Relaxed structures: P4/mmm MnIr(110) on P-3m1 PtSe2(0001)

5 cells of MnIr(110) on 6 of PtSe2(0001), with [001] along [11-20]; the film is strained by +3.7% and +0.5% in the plane and −2.3% along its normal. The learned potential PET-MAD placed the film on the substrate, for up to three pairs of terminations. DFT then relaxed up to 6 Å on each side of the interface, with the rest of the substrate held and the rest of the film rigid, and the same atoms of each slab alone.

The interface (30 Ir, 30 Mn, 18 Pt and 36 Se atoms), relaxed in r2SCAN+rVV10:
114
Lattice="3.7303 0 0 0 19.3831 0 0 0 38.4" pbc="T T F"
Se 1.87 1.076 6.842
Se 0.005 4.306 6.842
Se 1.871 7.537 6.842
Se 0.005 10.767 6.842
Se 1.871 13.998 6.842
Se 0.005 17.228 6.842
Pt 0.005 -0.001 8.147
Pt 1.87 3.229 8.147
Pt 0.005 6.46 8.147
Pt 1.87 9.691 8.147
Pt 0.005 12.921 8.147
Pt 1.87 16.151 8.147
Se 0.003 2.152 9.433
Se 1.868 5.383 9.433
Se 0.003 8.614 9.433
Se 1.868 11.844 9.433
Se 0.003 15.075 9.433
Se 1.868 18.305 9.433
Se 1.865 1.077 12.133
Se 0 4.307 12.133
Se 1.865 7.538 12.133
Se 0 10.768 12.133
Se 1.865 13.999 12.133
Se 0 17.229 12.133
Pt 0 0 13.435
Pt 1.865 3.231 13.435
Pt 0 6.461 13.435
Pt 1.865 9.692 13.435
Pt 0 12.922 13.435
Pt 1.865 16.153 13.435
Se 0 2.154 14.738
Se 1.865 5.384 14.738
Se 0 8.615 14.738
Se 1.865 11.845 14.738
Se 0 15.076 14.738
Se 1.865 18.306 14.738
Se 1.862 13.967 17.11
Se 3.725 4.327 17.203
Se 1.866 0.961 17.265
Se 0 10.68 17.286
Se 3.723 17.237 17.366
Se 1.853 7.543 17.455
Pt 1.865 3.193 18.429
Pt 3.726 12.911 18.409
Pt 1.857 9.708 18.648
Pt 1.859 16.122 18.565
Pt 3.724 19.345 18.6
Pt 3.719 6.419 18.689
Se 0.01 2.147 19.802
Se 1.859 11.943 19.829
Se 3.724 15.013 19.761
Se 1.853 5.248 19.883
Se 3.704 8.63 20.277
Se 1.847 18.466 20.352
Mn 3.694 6.678 22.11
Ir 1.831 8.659 22.144
Mn 3.695 10.661 22.145
Ir 1.832 12.569 22.143
Mn 3.692 14.485 22.139
Ir 1.824 16.487 22.102
Ir 1.823 0.928 22.183
Mn 3.689 2.882 22.154
Ir 1.829 4.79 22.199
Mn 3.695 18.41 22.172
Mn 3.69 0.942 24.033
Ir 1.826 2.866 24.016
Ir 1.827 6.749 24.019
Mn 3.693 8.684 24.019
Ir 1.829 10.623 24.012
Mn 3.694 12.565 24.037
Ir 1.827 14.511 23.976
Mn 3.692 16.429 23.991
Ir 1.828 18.367 24.038
Mn 3.693 4.799 24.059
Ir 1.826 0.929 25.931
Mn 3.692 2.867 25.927
Ir 1.827 4.812 25.939
Mn 3.692 6.748 25.925
Ir 1.827 8.686 25.922
Mn 3.693 10.629 25.926
Ir 1.828 12.566 25.925
Mn 3.692 14.499 25.912
Ir 1.828 16.431 25.924
Mn 3.692 18.369 25.929
Mn 3.692 0.932 27.823
Ir 1.827 2.87 27.823
Mn 3.692 4.808 27.823
Ir 1.827 6.747 27.823
Mn 3.692 8.685 27.823
Ir 1.827 10.623 27.823
Mn 3.692 12.562 27.823
Ir 1.827 14.5 27.823
Mn 3.692 16.438 27.823
Ir 1.827 18.377 27.823
Ir 1.827 0.932 29.708
Mn 3.692 2.87 29.708
Ir 1.827 4.808 29.708
Mn 3.692 6.747 29.708
Ir 1.827 8.685 29.708
Mn 3.692 10.623 29.708
Ir 1.827 12.562 29.708
Mn 3.692 14.5 29.708
Ir 1.827 16.438 29.708
Mn 3.692 18.377 29.708
Mn 3.692 0.932 31.593
Ir 1.827 2.87 31.593
Mn 3.692 4.808 31.593
Ir 1.827 6.747 31.593
Mn 3.692 8.685 31.593
Ir 1.827 10.623 31.593
Mn 3.692 12.562 31.593
Ir 1.827 14.5 31.593
Mn 3.692 16.438 31.593
Ir 1.827 18.377 31.593

The strained slab of P4/mmm MnIr(110) alone (30 Ir and 30 Mn atoms), relaxed in r2SCAN+rVV10:
60
Lattice="3.7303 0 0 0 19.3831 0 0 0 23.04" pbc="T T F"
Mn 3.688 2.874 6.726
Mn 3.688 6.751 6.726
Mn 3.688 10.628 6.726
Mn 3.688 14.504 6.726
Mn 3.688 18.381 6.726
Ir 1.823 0.936 6.838
Ir 1.823 4.813 6.838
Ir 1.823 8.689 6.838
Ir 1.823 12.566 6.838
Ir 1.823 16.442 6.838
Mn 3.688 0.937 8.671
Ir 1.823 2.874 8.653
Mn 3.688 4.813 8.671
Ir 1.823 6.751 8.653
Mn 3.688 8.69 8.671
Ir 1.823 10.628 8.653
Mn 3.688 12.566 8.671
Ir 1.823 14.504 8.653
Mn 3.688 16.443 8.671
Ir 1.823 18.381 8.653
Ir 1.823 0.936 10.567
Mn 3.688 2.874 10.562
Ir 1.823 4.813 10.567
Mn 3.688 6.751 10.562
Ir 1.823 8.689 10.567
Mn 3.688 10.628 10.562
Ir 1.823 12.566 10.567
Mn 3.688 14.504 10.562
Ir 1.823 16.443 10.567
Mn 3.688 18.381 10.562
Mn 3.688 0.936 12.463
Ir 1.823 2.874 12.463
Mn 3.688 4.813 12.463
Ir 1.823 6.751 12.463
Mn 3.688 8.689 12.463
Ir 1.823 10.628 12.463
Mn 3.688 12.566 12.463
Ir 1.823 14.504 12.463
Mn 3.688 16.443 12.463
Ir 1.823 18.381 12.463
Ir 1.823 0.936 14.348
Mn 3.688 2.874 14.348
Ir 1.823 4.813 14.348
Mn 3.688 6.751 14.348
Ir 1.823 8.689 14.348
Mn 3.688 10.628 14.348
Ir 1.823 12.566 14.348
Mn 3.688 14.504 14.348
Ir 1.823 16.443 14.348
Mn 3.688 18.381 14.348
Mn 3.688 0.936 16.233
Ir 1.823 2.874 16.233
Mn 3.688 4.813 16.233
Ir 1.823 6.751 16.233
Mn 3.688 8.689 16.233
Ir 1.823 10.628 16.233
Mn 3.688 12.566 16.233
Ir 1.823 14.504 16.233
Mn 3.688 16.443 16.233
Ir 1.823 18.381 16.233
